Relaxed point defects in Pb3SnTe4 (P4/mmm)

Each is one defect in a periodic cell, named by the atoms that it adds and removes. Nearby atoms may have rearranged, and its site needn't be the most stable one. Unless it was free, the lattice is the bulk crystal's, which may come from another functional.

One interstitial Ca atom (CaPb24Sn8Te32), relaxed in r2SCAN+rVV10 with the lattice free:
65
Lattice="-9.2302 -9.1282 0.0653 -9.2303 9.1282 0.0653 -27.5989 0 -12.8316" pbc="T T T"
Te -34.528 -6.829 -12.777
Pb -36.799 -4.528 -12.754
Pb -36.888 -0.001 -12.756
Pb -36.888 4.601 -12.756
Pb -46.03 -0.001 -12.689
Pb -32.23 0.047 -12.742
Te -34.564 2.3 -12.71
Te -29.9 2.3 -12.732
Pb -32.23 4.552 -12.742
Pb -29.959 -6.829 -9.578
Te -32.248 -4.521 -9.552
Pb -25.361 -2.311 -9.647
Pb -34.591 -2.218 -9.581
Pb -29.923 -2.22 -9.61
Te -23.018 -0.008 -9.618
Pb -25.333 2.3 -9.602
Pb -29.923 6.819 -9.61
Te -27.642 -4.541 -9.53
Te -36.872 0.012 -9.464
Te -27.63 0.016 -9.531
Pb -29.936 2.3 -9.481
Te -27.63 4.583 -9.531
Te -32.254 0.025 -9.433
Pb -34.582 2.3 -9.447
Te -32.254 4.574 -9.433
Sn -23.041 -0.362 -6.676
Sn -23.041 4.961 -6.676
Sn -23.041 -9.02 -6.376
Sn -23.041 -4.637 -6.376
Te -25.312 -2.206 -6.358
Te -20.773 -2.212 -6.388
Sn -18.448 -0.001 -6.399
Te -25.683 2.3 -6.388
Te -20.401 2.3 -6.441
Te -16.076 2.3 -6.372
Te -25.312 6.806 -6.358
Te -20.773 6.812 -6.388
Te -20.785 -6.829 -6.339
Sn -27.678 -4.528 -6.334
Sn -27.634 -0.001 -6.336
Sn -27.634 4.601 -6.336
Ca -23.026 2.3 -4.965
Te -18.493 -4.524 -3.153
Pb -16.112 -2.32 -3.173
Pb -11.572 -2.325 -3.199
Te -18.417 0 -3.155
Te -13.838 0.004 -3.197
Te -9.263 -0.005 -3.218
Pb -11.559 2.3 -3.173
Te -18.417 4.6 -3.155
Te -13.838 4.595 -3.197
Pb -16.112 6.919 -3.173
Pb -20.803 -2.204 -3.133
Pb -16.113 2.3 -3.135
Te -13.848 -4.516 -3.023
Te -23.079 -0.013 -2.957
Pb -16.448 -6.829 -2.905
Pb -20.442 2.3 -2.848
Te -6.936 -2.252 0.041
Te -2.326 -2.25 0.012
Pb -13.859 0.001 -0.011
Pb -13.859 4.598 -0.011
Te -16.166 -2.277 0.106
Te -11.556 -2.279 0.078
Te -11.562 2.3 0.074
